Relaxed surfaces of ZrNiSb (Pnma)

Miller indices refer to the conventional cell with roughly a = 6.7 Å, b = 4.2 Å, c = 7.5 Å. A slab's termination, or an adsorbate's site, needn't be the most stable one. Unless it was free, the lattice is the bulk crystal's, which may come from another functional.

A (101) slab (12 Ni, 12 Sb and 12 Zr atoms), relaxed in r2SCAN:
36
Lattice="4.1536 0 0 0 10.1769 0 0 0 29.2322" pbc="T T F"
Sb 3.115 4.019 7.437
Sb 3.115 8.215 8.232
Ni 1.038 9.707 8.182
Zr 3.115 1.173 8.638
Zr 1.038 6.048 8.566
Ni 1.038 3.338 8.719
Zr 3.115 4.072 10.486
Ni 3.115 7.021 10.532
Zr 1.038 9.051 10.496
Sb 1.038 1.883 10.706
Ni 3.115 0.822 11.514
Sb 1.038 5.951 11.507
Ni 1.038 3.628 12.586
Sb 3.115 8.738 12.64
Ni 1.038 7.648 13.481
Sb 3.115 2.626 13.573
Zr 1.038 0.471 13.654
Zr 3.115 5.587 13.657
Zr 1.038 3.387 15.575
Zr 3.115 8.503 15.579
Sb 1.038 6.348 15.66
Ni 3.115 1.325 15.751
Sb 1.038 0.235 16.592
Ni 3.115 5.346 16.646
Sb 3.115 3.022 17.725
Ni 1.038 8.152 17.718
Sb 3.115 7.09 18.527
Ni 1.038 1.952 18.7
Zr 1.038 4.901 18.746
Zr 3.115 10.099 18.736
Ni 3.115 5.636 20.513
Zr 1.038 7.801 20.594
Zr 3.115 2.926 20.666
Sb 1.038 0.758 21
Ni 3.115 9.444 21.05
Sb 1.038 4.955 21.795

A (112) slab (16 Ni, 16 Sb and 16 Zr atoms), relaxed in r2SCAN:
48
Lattice="7.9319 0 0 -3.5817 10.392 0 0 0 24.1816" pbc="T T F"
Sb -3.115 10.338 7.406
Sb 5.308 2.864 7.665
Ni -1.32 5 7.892
Zr 2.622 1.749 8.09
Zr 0.948 7.236 8.103
Ni 3.569 8.198 8.101
Sb 1.083 4.259 8.174
Ni -0.597 9.474 8.457
Sb -1.954 7.326 8.606
Ni -0.245 2.079 8.716
Zr 3.798 5.324 8.661
Zr 2.022 10.37 8.685
Ni 4.542 2.723 10.126
Zr -1.246 4.735 10.316
Sb 2.646 7.909 10.338
Ni 1.546 5.615 10.385
Zr -3.016 9.923 10.398
Sb 3.341 0.549 10.559
Zr 1.637 2.926 10.938
Ni 4.983 7.032 10.959
Sb 6.827 1.885 11.134
Zr -0.197 8.041 11.115
Ni 2.069 10.105 11.403
Sb 3.917 4.802 11.524
Sb 0.433 5.59 12.658
Ni 2.281 0.287 12.778
Sb -2.477 8.507 13.048
Zr 4.547 2.351 13.067
Ni -0.633 3.36 13.222
Zr 2.714 7.466 13.244
Sb 1.009 9.843 13.623
Zr 7.366 0.469 13.783
Sb 1.704 2.483 13.844
Ni 2.804 4.777 13.797
Zr 5.596 5.657 13.865
Ni -0.192 7.669 14.056
Zr 2.328 0.022 15.497
Zr 0.552 5.068 15.52
Ni 4.595 8.313 15.466
Sb 6.304 3.066 15.576
Ni 4.947 0.918 15.725
Sb 3.267 6.133 16.007
Ni 0.781 2.194 16.08
Zr 3.402 3.156 16.078
Zr 1.729 8.643 16.091
Ni 5.671 5.392 16.289
Sb -0.958 7.528 16.516
Sb 7.465 0.054 16.776

A (210) slab (16 Ni, 16 Sb and 16 Zr atoms), relaxed in r2SCAN with the first 20 atoms held:
48
Lattice="7.6097 0 0 0 10.7085 0 0 0 24.6306" pbc="T T F"
Zr 2.332 2.939 10.348
Zr 1.473 8.293 10.348
Ni 0.675 5.318 10.714
Ni 3.129 10.672 10.714
Ni 6.934 2.168 11.295
Ni 4.48 7.523 11.295
Zr 5.277 4.548 11.661
Zr 6.137 9.902 11.661
Sb 4.508 1.686 11.889
Sb 6.907 7.04 11.889
Sb 0.703 3.669 12.742
Sb 3.102 9.023 12.742
Zr 1.473 0.807 12.969
Zr 2.332 6.161 12.969
Ni 3.129 3.186 13.335
Ni 0.675 8.54 13.335
Ni 4.48 0.036 13.916
Ni 6.934 5.391 13.916
Zr 6.137 2.416 14.282
Zr 5.277 7.77 14.282
Sb 2.968 2.531 7.278
Sb 0.836 7.886 7.278
Zr 1.594 5.104 7.929
Zr 2.211 10.458 7.929
Ni 0.695 2.148 8.411
Ni 3.11 7.502 8.411
Ni 4.283 4.055 8.816
Ni 7.131 9.409 8.816
Sb 6.785 4.025 8.967
Sb 4.63 9.379 8.967
Zr 5.258 1.522 9.108
Zr 6.156 6.876 9.108
Sb 0.64 0.43 10.178
Sb 3.165 5.784 10.178
Sb 4.445 4.924 14.453
Sb 6.97 10.279 14.453
Zr 1.453 3.833 15.523
Zr 2.351 9.187 15.523
Sb 2.98 1.329 15.664
Sb 0.825 6.684 15.664
Ni 0.478 1.299 15.815
Ni 3.326 6.654 15.815
Ni 4.499 3.206 16.22
Ni 6.915 8.561 16.22
Zr 5.399 0.251 16.702
Zr 6.016 5.605 16.702
Sb 6.773 2.823 17.353
Sb 4.641 8.177 17.353

A (100) slab (8 Ni, 8 Sb and 8 Zr atoms), relaxed in r2SCAN:
24
Lattice="4.1536 0 0 0 7.6097 0 0 0 28.5117" pbc="T T F"
Zr 3.115 1.544 7.838
Sb 3.115 6.487 8.751
Ni 1.038 0.44 9.084
Sb 1.038 3.082 9.074
Ni 3.115 4.189 9.919
Zr 3.115 1.416 10.779
Zr 1.038 6.02 10.912
Ni 1.038 3.162 11.771
Sb 3.115 4.443 12.414
Sb 1.038 0.704 12.789
Ni 3.115 6.909 13.04
Zr 3.115 2.233 14.236
Zr 1.038 5.377 14.276
Ni 1.038 0.701 15.472
Sb 3.115 6.905 15.722
Sb 1.038 3.167 16.097
Ni 3.115 4.448 16.74
Zr 3.115 1.59 17.6
Zr 1.038 6.193 17.732
Ni 1.038 3.421 18.593
Sb 3.115 4.528 19.438
Ni 3.115 7.169 19.428
Sb 1.038 1.122 19.761
Zr 1.038 6.066 20.674
